Relaxed structures from a DFT study of interstitial H in amorphous InGaZnO4 of low density (4.75 g/cm³)

They can include metastable forms and reference structures, such as a clean host or a free molecule. Learned potentials proposed many of the starting structures, and made any amorphous part.

A periodic cell (24 Ga, 1 H, 24 In, 96 O and 24 Zn atoms, charge +1), relaxed in r2SCAN:
169
Lattice="13.7055 0 0 0 13.7055 0 0 0 13.7055" pbc="T T T"
In 6.929 1.232 0.092
O 7.527 8.136 0.157
Zn 0.972 10.905 0.168
Ga 3.147 8.244 0.334
O 12.94 0.612 0.38
Ga 7.663 6.304 0.364
O 10.127 11.319 0.46
In 3.914 11.347 0.614
O 4.873 7.87 0.709
Ga 10.373 7.479 0.844
H 13.145 12.92 0.817
O 8.737 0.549 0.929
O 5.784 10.536 0.935
O 11.817 6.289 0.957
In 10.53 4.417 1.14
O 6.359 5.163 1.058
In 0.084 6.911 1.106
O 2.434 9.891 1.052
O 13.164 11.922 1.115
O 2.173 6.999 1.236
In 2.56 0.581 1.311
O 9.221 6.077 1.251
Ga 6.409 8.878 1.515
O 6.101 2.033 1.707
Zn 12.405 1.734 1.759
O 12.154 3.58 2.045
Zn 5.041 6.373 1.957
O 9 3.254 2.122
Zn 7.078 3.704 2.126
O 10.618 8.666 2.165
O 13.525 8.727 2.151
O 3.76 12.663 2.223
In 9.762 10.555 2.287
Ga 9.225 1.467 2.515
O 7.829 9.787 2.479
O 3.13 1.87 2.824
Zn 1.582 9.228 2.82
O 10.926 0.899 2.897
O 0.553 5.81 2.92
O 6.096 7.701 3.026
O 1.237 13.582 2.986
O 3.82 5.413 3.065
Ga 2.297 6.386 3.052
Zn 4.993 1.959 3.227
In 13.281 12.036 3.205
Ga 12.109 8.832 3.31
O 11.677 10.68 3.512
Ga 2.484 12.253 3.485
O 13.358 1.907 3.739
In 13.373 4.11 3.658
O 1.279 10.923 3.666
O 6.125 3.612 3.912
O 2.522 7.997 3.914
O 9.153 11.479 4.121
O 8.35 1.227 4.191
Ga 7.563 10.375 4.163
In 1.7 1.603 4.306
Ga 11.917 1.002 4.473
Zn 4.822 4.892 4.579
O 6.622 11.911 4.562
O 1.4 3.639 4.786
Ga 5.983 7.868 4.839
O 12.388 12.976 4.834
O 5.455 0.977 4.916
O 12.015 8.19 4.96
Zn 5.019 12.71 5.003
O 12.12 4.937 5.109
Zn 10.899 11.707 5.052
O 3.087 12.709 5.142
In 8.178 13.14 5.185
In 7.263 2.702 5.326
O 7.291 9.109 5.423
O 5.769 6.249 5.737
O 4.697 8.899 5.694
In 12.936 6.727 5.934
O 11.315 1.789 6.001
In 2.752 8.277 6.004
In 10.742 3.808 6.065
O 1.261 6.805 6.191
O 2.744 1.832 6.298
O 3.892 4.432 6.264
Ga 4.576 1.472 6.445
Ga 2.222 3.705 6.407
O 8.728 3.532 6.468
O 9.85 12.604 6.485
Zn 5.963 9.932 6.726
Ga 2.926 11.71 6.731
O 4.787 11.563 6.813
O 2.078 10.068 6.918
O 5.977 2.552 7.133
Ga 4.668 5.87 7.192
O 7.275 13.429 7.212
Zn 10.742 0.482 7.339
O 3.429 7.085 7.74
O 4.515 0.255 7.811
O 1.33 4.177 7.904
O 10.707 4.735 7.905
Zn 8.637 11.979 7.892
O 13.034 6.521 8.033
O 6.996 10.83 8.115
O 1.972 12.512 8.096
Ga 5.812 12.502 8.06
Zn 7.498 1.373 8.201
In 1.457 6.269 8.252
O 9.415 1.498 8.392
Zn 9.29 3.543 8.462
In 2.661 0.765 8.699
Ga 5.363 3.207 8.826
O 5.215 5.034 8.785
O 0.699 1.356 8.886
In 1.56 10.525 8.934
O 11.553 13.479 9.026
Zn 0.211 3.15 9.111
Ga 11.864 5.568 9.052
O 3.804 2.479 9.489
Zn 13.513 13.463 9.477
O 6.784 2.412 9.719
O 3.478 10.613 9.747
O 13.379 11.386 9.739
O 9.125 11.641 9.7
Zn 7.772 10.186 9.857
O 5.888 12.717 9.91
O 12.619 4.169 10.034
In 11.146 11.681 10.041
Zn 10.186 0.927 10.081
O 0.807 8.859 10.051
O 2.109 6.073 10.224
O 9.377 3.559 10.36
O 11.25 6.659 10.42
O 8.635 8.458 10.375
In 4.105 5.702 10.489
O 11.413 9.669 10.611
Zn 4.11 12.213 10.686
O 3.037 0.122 10.774
O 5.164 7.414 10.83
Ga 10.324 8.199 10.934
Ga 13.244 9.841 10.902
Ga 8.024 2.663 11.126
In 4.302 9.312 11.114
O 8.479 0.77 11.244
Zn 11.173 3.441 11.182
Ga 6.867 13.511 11.195
O 6.459 9.771 11.277
Zn 1.383 7.444 11.396
O 0.193 13.688 11.446
O 11.289 1.564 11.504
In 4.054 2.047 11.57
In 7.091 7.777 11.646
O 4.563 4.095 11.778
O 11.228 12.59 12.078
Ga 1.833 0.047 12.192
O 5.628 0.8 12.211
O 7.406 5.851 12.292
O 2.796 8.454 12.275
O 4.427 11.21 12.321
Ga 12.387 0.438 12.365
In 11.931 6.128 12.37
O 7.442 12.486 12.647
O 0.092 6.87 12.692
O 10.542 7.804 12.748
O 13.36 10.231 12.672
O 7.417 3.002 12.792
O 11.041 4.354 12.84
Zn 6.115 4.461 12.816
Zn 6.401 10.883 12.855
O 2.617 1.494 13.109
In 9.399 12.957 13.113
Zn 11.845 11.07 13.428
O 2.103 12.579 13.627

A periodic cell (24 Ga, 1 H, 24 In, 96 O and 24 Zn atoms, charge +1), relaxed in HSE06:
169
Lattice="13.7055 0 0 0 13.7055 0 0 0 13.7055" pbc="T T T"
In 6.948 1.288 0.079
O 7.507 8.145 0.151
Zn 0.979 10.946 0.163
Ga 3.143 8.249 0.331
O 12.891 0.624 0.386
Ga 7.665 6.322 0.362
O 10.137 11.314 0.502
In 3.928 11.335 0.624
O 4.863 7.9 0.733
H 13.124 12.944 0.834
O 8.719 0.549 0.918
Ga 10.389 7.48 0.852
O 5.798 10.55 0.945
O 11.823 6.293 0.957
O 2.434 9.901 1.034
In 10.522 4.426 1.133
O 6.365 5.183 1.054
In 0.088 6.896 1.109
O 13.163 11.952 1.129
O 9.227 6.085 1.235
O 2.168 7.025 1.245
In 2.578 0.578 1.303
Ga 6.411 8.889 1.525
O 6.107 2.045 1.694
Zn 12.386 1.758 1.768
Zn 5.047 6.393 1.957
O 8.989 3.249 2.092
O 12.117 3.6 2.072
Zn 7.067 3.721 2.133
O 10.617 8.654 2.186
O 13.516 8.685 2.184
O 3.748 12.658 2.208
In 9.768 10.534 2.311
Ga 9.209 1.473 2.515
O 7.836 9.79 2.493
O 3.137 1.876 2.79
Zn 1.577 9.222 2.813
O 10.905 0.921 2.91
O 0.573 5.771 2.877
Ga 2.296 6.386 3.046
O 6.104 7.713 3.036
O 1.251 13.601 2.995
O 3.828 5.437 3.068
Zn 5.006 1.933 3.216
In 13.28 12.037 3.21
Ga 12.104 8.821 3.335
O 11.69 10.672 3.519
Ga 2.479 12.264 3.484
O 1.273 10.934 3.626
O 13.348 1.925 3.728
In 13.348 4.133 3.664
O 6.13 3.6 3.921
O 2.497 7.988 3.926
O 9.165 11.469 4.129
O 8.331 1.223 4.193
Ga 7.579 10.362 4.18
In 1.696 1.648 4.254
Ga 11.918 1.018 4.47
Zn 4.83 4.891 4.573
O 6.646 11.894 4.59
O 1.375 3.655 4.772
Ga 5.989 7.859 4.85
O 12.382 12.988 4.812
O 5.441 0.948 4.899
O 11.986 8.189 4.986
Zn 5.033 12.684 5.013
O 12.117 4.955 5.127
Zn 10.908 11.703 5.059
O 3.107 12.64 5.139
In 8.183 13.138 5.18
In 7.269 2.712 5.329
O 7.293 9.098 5.435
O 5.782 6.241 5.742
O 4.696 8.873 5.706
O 11.324 1.808 5.997
In 12.904 6.748 5.976
In 2.743 8.274 6.005
In 10.746 3.82 6.075
O 2.747 1.841 6.216
O 3.878 4.442 6.244
O 1.221 6.849 6.21
Ga 4.561 1.458 6.415
O 8.735 3.542 6.445
Ga 2.221 3.697 6.379
O 9.845 12.618 6.476
Zn 5.961 9.915 6.739
Ga 2.935 11.69 6.741
O 4.792 11.547 6.838
O 2.081 10.055 6.935
O 5.959 2.542 7.104
Ga 4.663 5.864 7.18
O 7.276 13.422 7.214
Zn 10.74 0.495 7.339
O 3.416 7.067 7.714
O 4.496 0.248 7.783
O 1.341 4.172 7.88
O 10.698 4.762 7.898
Zn 8.64 11.96 7.879
O 13.036 6.511 8.054
O 7 10.825 8.123
O 1.993 12.488 8.11
Ga 5.819 12.498 8.062
Zn 7.508 1.366 8.195
In 1.459 6.253 8.234
O 9.421 1.522 8.385
Zn 9.289 3.568 8.466
In 2.682 0.726 8.736
Ga 5.356 3.194 8.803
O 5.184 5.017 8.773
O 0.736 1.344 8.898
In 1.562 10.514 8.942
O 11.544 13.473 9.034
Zn 0.236 3.145 9.099
Ga 11.862 5.561 9.064
O 3.829 2.441 9.507
Zn 13.502 13.476 9.488
O 6.801 2.447 9.678
O 13.375 11.389 9.741
O 9.154 11.607 9.673
O 3.464 10.59 9.774
Zn 7.787 10.168 9.853
O 5.874 12.741 9.906
O 12.615 4.146 10.01
Zn 10.174 0.927 10.081
O 0.805 8.877 10.072
In 11.15 11.679 10.05
O 2.12 6.074 10.2
O 9.382 3.57 10.363
O 11.26 6.654 10.436
O 8.645 8.441 10.386
In 4.103 5.694 10.481
O 11.417 9.673 10.623
Zn 4.114 12.187 10.705
O 3.043 0.103 10.794
O 5.168 7.397 10.815
Ga 10.336 8.196 10.941
Ga 13.244 9.858 10.911
Ga 8.018 2.671 11.098
In 4.305 9.289 11.112
O 8.452 0.789 11.214
Zn 11.178 3.442 11.194
Ga 6.869 13.506 11.199
O 6.452 9.748 11.268
Zn 1.384 7.43 11.391
O 0.183 -0.001 11.463
O 11.289 1.564 11.492
In 4.066 2.047 11.586
In 7.089 7.769 11.628
O 4.551 4.098 11.778
O 11.198 12.597 12.092
Ga 1.827 0.065 12.195
O 5.647 0.804 12.226
O 7.405 5.868 12.295
O 2.821 8.414 12.267
O 4.428 11.182 12.338
Ga 12.367 0.445 12.371
In 11.933 6.139 12.384
O 7.48 12.435 12.588
O 0.098 6.849 12.701
O 13.365 10.259 12.675
O 7.403 3.023 12.755
Zn 6.107 4.486 12.812
O 10.557 7.812 12.758
O 11.063 4.364 12.85
Zn 6.405 10.861 12.853
O 2.626 1.503 13.106
In 9.386 12.917 13.154
Zn 11.851 11.09 13.444
O 2.112 12.601 13.624

A periodic cell (24 Ga, 24 In, 96 O and 24 Zn atoms), relaxed in r2SCAN:
168
Lattice="13.7055 0 0 0 13.7055 0 0 0 13.7055" pbc="T T T"
In 6.903 1.212 0.056
O 7.493 8.142 0.133
Zn 0.893 10.912 0.18
O 13.212 0.936 0.291
Ga 7.63 6.31 0.342
Ga 3.116 8.26 0.319
O 10.056 11.256 0.403
In 3.852 11.379 0.595
O 4.848 7.877 0.681
Ga 10.347 7.485 0.813
O 8.718 0.548 0.899
O 11.787 6.29 0.919
O 5.728 10.553 0.921
O 6.327 5.162 1.027
O 2.405 9.886 1.036
In 10.491 4.423 1.129
In 0.061 6.887 1.081
O 13.117 11.717 1.103
O 9.188 6.085 1.225
O 2.155 6.988 1.199
In 2.336 0.584 1.265
Ga 6.372 8.896 1.487
Zn 12.428 1.778 1.718
O 6.079 2.013 1.675
Zn 5.013 6.381 1.924
O 8.953 3.254 2.096
O 12.06 3.602 2.116
Zn 7.034 3.691 2.09
O 10.576 8.641 2.159
O 13.497 8.636 2.206
O 3.666 12.684 2.203
In 9.753 10.548 2.262
O 7.799 9.8 2.442
Ga 9.213 1.471 2.476
O 10.924 0.916 2.825
O 3.05 1.875 2.75
Zn 1.531 9.258 2.811
O 0.55 5.772 2.874
O 3.801 5.426 3.043
Ga 2.274 6.396 3.017
O 6.069 7.707 2.996
O 1.169 13.599 3.001
In 13.198 12.041 3.072
Zn 4.912 1.942 3.151
Ga 12.061 8.807 3.319
O 11.614 10.638 3.532
Ga 2.406 12.257 3.471
O 13.335 1.937 3.742
In 13.344 4.121 3.671
O 1.207 10.933 3.673
O 6.08 3.604 3.872
O 2.491 8.002 3.886
Ga 7.536 10.39 4.124
O 9.119 11.497 4.087
O 8.339 1.219 4.157
In 1.674 1.617 4.285
Ga 11.895 0.994 4.418
O 6.593 11.92 4.544
Zn 4.799 4.893 4.553
O 1.387 3.653 4.783
Ga 5.959 7.876 4.809
O 12.348 12.966 4.754
O 5.409 0.988 4.863
Zn 4.979 12.717 4.934
O 11.918 8.154 4.967
Zn 10.88 11.692 5.034
O 12.1 4.932 5.134
O 3.061 12.709 5.118
In 8.165 13.137 5.164
In 7.227 2.688 5.274
O 7.268 9.121 5.386
O 5.752 6.255 5.708
O 4.676 8.901 5.671
O 11.279 1.764 5.957
In 10.707 3.78 6.042
In 12.885 6.735 5.953
In 2.725 8.283 5.973
O 3.874 4.44 6.242
O 1.211 6.842 6.193
O 2.724 1.836 6.285
Ga 4.556 1.47 6.412
O 8.693 3.498 6.441
Ga 2.207 3.709 6.402
O 9.835 12.589 6.468
Zn 5.949 9.946 6.692
Ga 2.911 11.712 6.703
O 4.773 11.566 6.787
O 2.067 10.07 6.897
O 5.953 2.553 7.094
Ga 4.65 5.879 7.165
O 7.268 13.439 7.187
Zn 10.732 0.469 7.317
O 3.406 7.088 7.708
O 4.504 0.257 7.781
O 1.318 4.191 7.897
O 10.677 4.723 7.88
Zn 8.636 11.985 7.89
O 13.003 6.509 8.042
Ga 5.801 12.509 8.026
O 6.992 10.836 8.089
O 1.961 12.513 8.069
Zn 7.5 1.388 8.162
In 1.431 6.289 8.244
O 9.419 1.49 8.381
Zn 9.281 3.523 8.457
In 2.644 0.765 8.667
Ga 5.349 3.213 8.792
O 5.199 5.043 8.756
O 0.681 1.358 8.857
In 1.542 10.527 8.911
Ga 11.828 5.545 9.043
O 11.536 13.469 9.007
Zn 0.199 3.151 9.095
O 3.793 2.482 9.456
Zn 13.489 13.464 9.463
O 6.794 2.446 9.669
O 3.46 10.614 9.726
O 13.362 11.373 9.696
O 9.111 11.659 9.707
Zn 7.753 10.204 9.846
O 5.877 12.71 9.879
O 12.595 4.152 10.02
O 0.789 8.835 9.996
Zn 10.198 0.924 10.081
In 11.139 11.694 10.076
O 2.098 6.078 10.207
O 8.607 8.464 10.346
O 9.386 3.546 10.355
O 11.206 6.643 10.399
In 4.095 5.717 10.464
O 11.39 9.651 10.525
O 3.02 0.122 10.731
Zn 4.093 12.218 10.661
O 5.157 7.432 10.79
Ga 10.3 8.202 10.901
Ga 13.222 9.821 10.855
Ga 8.014 2.661 11.103
In 4.284 9.324 11.105
O 8.463 0.775 11.2
Zn 11.179 3.401 11.2
Ga 6.856 13.518 11.157
O 6.445 9.792 11.273
Zn 1.356 7.45 11.379
O 0.173 13.651 11.406
O 11.305 1.531 11.511
In 4.019 2.053 11.545
In 7.073 7.793 11.63
O 4.548 4.102 11.742
O 11.241 12.616 12.109
Ga 1.807 0.045 12.151
O 5.615 0.819 12.155
O 2.786 8.437 12.249
O 7.38 5.86 12.267
In 11.894 6.122 12.349
O 4.401 11.222 12.301
Ga 12.447 0.462 12.436
O 13.336 10.18 12.612
O 7.41 12.519 12.639
O 0.072 6.831 12.663
O 10.5 7.796 12.714
O 7.398 2.995 12.768
O 11.005 4.349 12.831
Zn 6.101 4.456 12.783
Zn 6.364 10.914 12.85
O 2.591 1.496 13.056
In 9.389 12.936 13.103
Zn 11.87 11.106 13.476
O 2.079 12.574 13.58

A periodic cell (24 Ga, 1 H, 24 In, 96 O and 24 Zn atoms, charge -1), relaxed in r2SCAN:
169
Lattice="13.7055 0 0 0 13.7055 0 0 0 13.7055" pbc="T T T"
O 2.208 12.726 0.035
In 6.932 1.461 0.158
O 7.54 8.237 0.21
Zn 1.094 10.939 0.229
O 13.093 1.04 0.299
Ga 7.627 6.411 0.413
Ga 3.135 8.331 0.389
O 4.877 8.002 0.709
O 10.342 11.553 0.732
In 4.006 11.49 0.825
O 11.799 6.259 0.942
Ga 10.379 7.457 0.868
Zn 3.667 2.14 0.997
O 6.292 5.275 0.997
O 5.913 10.683 1.036
In 10.236 4.337 1.059
In 0.054 6.91 1.102
O 5.479 2.483 1.154
O 2.509 9.975 1.16
O 9.169 6.104 1.311
O 2.139 7.098 1.282
In 0.978 0.179 1.376
O 8.134 0.319 1.383
O 13.487 12.035 1.354
Zn 12.074 1.866 1.638
Ga 6.414 8.967 1.568
O 8.642 3.089 1.868
Zn 4.992 6.465 1.94
O 2.218 1.722 2.09
Zn 6.718 3.733 2.127
O 11.71 3.617 2.249
O 10.586 8.674 2.161
O 13.482 8.663 2.265
In 9.72 10.571 2.363
Ga 9 1.422 2.622
O 7.838 9.756 2.613
O 3.901 12.3 2.733
O 10.761 0.887 2.775
O 0.568 5.655 2.79
O 3.807 5.342 2.945
Zn 1.58 9.14 2.854
Ga 2.278 6.309 3.04
O 6.053 7.747 3.015
O 13.294 1.825 3.441
Ga 12.02 8.739 3.378
In 13.252 11.787 3.419
O 1.194 13.34 3.477
In 13.261 4.053 3.591
O 11.562 10.575 3.675
O 6.301 3.813 3.949
O 2.53 7.891 3.933
O 1.246 10.691 3.946
Ga 2.464 12.026 3.857
In 1.691 1.611 4.111
O 9.005 11.621 4.122
Ga 11.855 0.99 4.298
Ga 7.593 10.35 4.309
Zn 5.064 12.692 4.254
O 8.461 1.292 4.403
Zn 4.829 4.862 4.503
O 1.274 3.543 4.742
Ga 5.94 7.911 4.834
O 12.238 12.977 4.788
O 5.809 0.658 4.955
O 11.886 8.024 4.987
O 6.492 11.66 5.018
O 12.16 4.881 5.142
Zn 10.713 11.801 5.06
In 7.249 2.762 5.36
O 3.337 12.508 5.369
In 7.866 13.24 5.355
O 7.324 9.005 5.495
O 4.661 9.006 5.608
O 5.718 6.291 5.676
O 2.895 1.797 5.945
O 11.426 1.799 5.875
In 12.929 6.663 5.986
In 2.732 8.341 6.014
In 10.751 3.763 6.088
O 3.731 4.612 6.106
O 1.25 6.834 6.18
Ga 4.66 1.198 6.271
Ga 2.242 3.605 6.303
O 8.723 3.659 6.482
O 9.767 12.701 6.491
Zn 5.996 10.01 6.698
O 5.765 2.605 6.879
Ga 3.065 11.658 6.976
Ga 4.604 5.932 7.093
O 2.057 10.056 7.052
Zn 10.878 0.472 7.239
O 7.313 13.478 7.46
O 4.718 11.189 7.558
O 3.421 7.153 7.738
O 4.511 0.132 7.753
O 1.381 4.103 7.83
O 10.774 4.811 7.877
Zn 8.773 11.964 7.948
O 13.105 6.529 8.078
O 7.204 10.816 8.113
In 1.514 6.206 8.206
Ga 5.888 12.437 8.181
O 1.956 12.489 8.244
O 9.7 1.659 8.276
Zn 9.272 3.681 8.428
Zn 7.831 1.24 8.541
Ga 5.401 3.245 8.571
O 5.19 5.075 8.643
In 2.763 0.711 8.759
O 0.813 1.355 8.925
O 11.689 13.402 8.949
Zn 0.273 3.137 9.125
Ga 11.913 5.584 9.074
In 1.546 10.484 9.065
O 3.928 2.468 9.366
O 6.921 2.708 9.475
Zn 13.653 13.431 9.529
O 9.223 11.683 9.778
Zn 10.416 0.965 9.944
Zn 7.83 10.244 9.9
O 13.432 11.397 9.925
O 12.706 4.205 10.04
O 5.985 12.657 10.022
O 3.339 10.625 10.08
O 2.179 6.068 10.196
O 0.751 8.838 10.177
In 11.221 11.736 10.202
O 9.461 3.678 10.324
In 4.199 5.756 10.398
O 11.273 6.661 10.446
O 8.68 8.506 10.398
O 8.465 0.894 10.673
O 11.45 9.69 10.744
O 3.254 0.152 10.795
Zn 4.221 12.188 10.793
O 5.217 7.467 10.874
Ga 8.066 2.758 10.988
Ga 10.364 8.216 10.968
Zn 11.226 3.442 11.149
Ga 13.268 9.861 11.09
O 11.661 1.596 11.214
Ga 7.1 13.461 11.205
In 4.349 9.342 11.291
In 4.338 2.098 11.398
Zn 1.405 7.397 11.399
O 6.5 9.851 11.368
O 0.452 0.032 11.546
O 4.738 4.162 11.652
In 7.149 7.858 11.677
O 5.887 0.851 12.147
O 11.453 12.643 12.185
Ga 2.116 0.216 12.254
Ga 12.552 0.488 12.318
O 7.504 5.947 12.329
O 2.774 8.452 12.333
In 11.905 6.082 12.401
O 4.513 11.303 12.519
O 7.796 12.465 12.582
O 7.567 3.069 12.692
O 0.09 6.815 12.694
Zn 6.217 4.523 12.781
O 10.482 7.73 12.765
O 2.926 1.756 12.931
O 11.043 4.271 12.86
O 13.412 10.261 12.858
Zn 6.516 11.032 12.937
H 10.201 1.111 13.447
In 9.528 13.195 13.514
Zn 12.079 11.39 13.667

A periodic cell (24 Ga, 1 H, 24 In, 96 O and 24 Zn atoms, charge -1), relaxed in HSE06:
169
Lattice="13.7055 0 0 0 13.7055 0 0 0 13.7055" pbc="T T T"
O 2.196 12.746 0.029
In 6.906 1.466 0.149
O 7.519 8.234 0.198
Zn 1.086 10.961 0.224
O 13.079 1.031 0.317
Ga 7.633 6.416 0.404
Ga 3.134 8.332 0.387
O 4.867 8.017 0.738
O 10.322 11.55 0.74
In 4.004 11.466 0.827
Ga 10.389 7.474 0.875
Zn 3.649 2.167 0.983
O 6.304 5.282 0.991
O 11.804 6.282 0.954
O 5.907 10.679 1.039
In 10.258 4.366 1.082
In 0.061 6.893 1.117
O 2.498 9.976 1.14
O 5.472 2.485 1.152
O 9.179 6.12 1.292
O 2.135 7.121 1.298
In 0.974 0.179 1.37
O 8.121 0.359 1.374
O 13.478 12.044 1.359
Ga 6.417 8.968 1.572
Zn 12.092 1.891 1.665
O 8.667 3.119 1.879
Zn 5.01 6.472 1.943
O 2.205 1.722 2.076
Zn 6.728 3.736 2.121
O 11.74 3.655 2.248
O 10.581 8.677 2.18
O 13.47 8.623 2.294
In 9.724 10.568 2.373
Ga 8.99 1.447 2.625
O 7.842 9.766 2.607
O 3.88 12.288 2.717
O 10.752 0.934 2.79
O 0.596 5.631 2.774
Zn 1.565 9.139 2.857
O 3.816 5.365 2.952
Ga 2.285 6.321 3.043
O 6.071 7.75 3.025
Ga 12.011 8.74 3.399
In 13.24 11.805 3.415
O 13.283 1.853 3.464
O 1.185 13.362 3.468
In 13.259 4.081 3.615
O 11.571 10.579 3.674
Ga 2.445 12.042 3.842
O 6.313 3.802 3.947
O 1.225 10.713 3.915
O 2.507 7.894 3.952
In 1.682 1.633 4.087
O 9.014 11.607 4.121
Zn 5.051 12.661 4.248
Ga 11.848 1.01 4.31
Ga 7.604 10.342 4.307
O 8.428 1.295 4.4
Zn 4.843 4.856 4.498
O 1.264 3.545 4.746
Ga 5.967 7.892 4.844
O 12.225 12.991 4.771
O 5.796 0.621 4.946
O 11.868 8.035 5.012
O 6.506 11.653 4.994
Zn 10.711 11.805 5.065
O 12.166 4.906 5.165
In 7.838 13.246 5.349
In 7.275 2.797 5.366
O 3.323 12.475 5.355
O 7.338 9.001 5.492
O 4.675 8.956 5.632
O 5.747 6.272 5.685
O 2.912 1.807 5.887
O 11.42 1.821 5.883
In 12.908 6.695 6.023
In 2.736 8.332 6.024
In 10.768 3.785 6.111
O 3.735 4.614 6.091
Ga 4.663 1.195 6.249
O 1.22 6.874 6.206
Ga 2.256 3.598 6.285
O 8.746 3.68 6.47
O 9.749 12.712 6.483
Zn 5.999 9.984 6.71
O 5.776 2.596 6.86
Ga 3.064 11.645 6.969
Ga 4.615 5.919 7.084
O 2.065 10.042 7.062
Zn 10.863 0.479 7.24
O 4.724 11.195 7.533
O 7.304 13.464 7.456
O 4.5 0.134 7.732
O 3.42 7.126 7.719
O 1.408 4.1 7.817
O 10.768 4.823 7.893
Zn 8.766 11.941 7.934
O 13.109 6.51 8.097
O 7.195 10.803 8.12
In 1.52 6.194 8.195
Ga 5.882 12.432 8.179
O 1.976 12.469 8.249
O 9.7 1.669 8.28
Zn 9.267 3.692 8.443
Zn 7.841 1.216 8.547
Ga 5.419 3.231 8.558
O 5.176 5.056 8.636
In 2.782 0.682 8.777
O 0.848 1.347 8.924
O 11.684 13.408 8.965
Zn 0.305 3.135 9.113
Ga 11.917 5.573 9.095
In 1.555 10.477 9.066
O 3.969 2.433 9.371
O 6.966 2.745 9.433
Zn 13.646 13.444 9.534
O 9.254 11.642 9.75
Zn 10.416 0.984 9.95
Zn 7.847 10.219 9.893
O 13.44 11.397 9.916
O 12.712 4.18 10.029
O 5.965 12.661 10.018
O 3.348 10.6 10.075
O 2.192 6.07 10.177
O 0.762 8.853 10.196
In 11.231 11.735 10.201
O 9.48 3.649 10.344
In 4.201 5.751 10.385
O 8.69 8.483 10.408
O 11.287 6.654 10.469
O 8.426 0.881 10.648
O 11.46 9.687 10.728
O 3.245 0.139 10.807
O 5.226 7.454 10.849
Zn 4.21 12.169 10.807
Ga 8.066 2.747 10.977
Ga 10.379 8.215 10.971
Ga 13.27 9.874 11.087
Zn 11.246 3.449 11.184
Ga 7.069 13.462 11.21
O 11.629 1.593 11.254
In 4.354 9.32 11.275
In 4.328 2.109 11.402
Zn 1.408 7.385 11.401
O 6.496 9.829 11.363
O 0.437 0.06 11.552
O 4.728 4.169 11.647
In 7.146 7.846 11.66
O 5.864 0.856 12.148
O 11.456 12.631 12.18
Ga 2.102 0.233 12.251
Ga 12.536 0.483 12.334
O 7.502 5.952 12.325
O 2.812 8.41 12.326
In 11.912 6.104 12.425
O 4.498 11.275 12.528
O 7.77 12.466 12.581
O 7.535 3.051 12.669
O 0.104 6.789 12.715
Zn 6.216 4.53 12.773
O 10.508 7.756 12.775
O 2.914 1.777 12.911
O 11.056 4.301 12.885
O 13.407 10.272 12.852
Zn 6.505 11.01 12.934
H 10.147 1.077 13.391
In 9.492 13.173 13.526
Zn 12.067 11.396 13.667
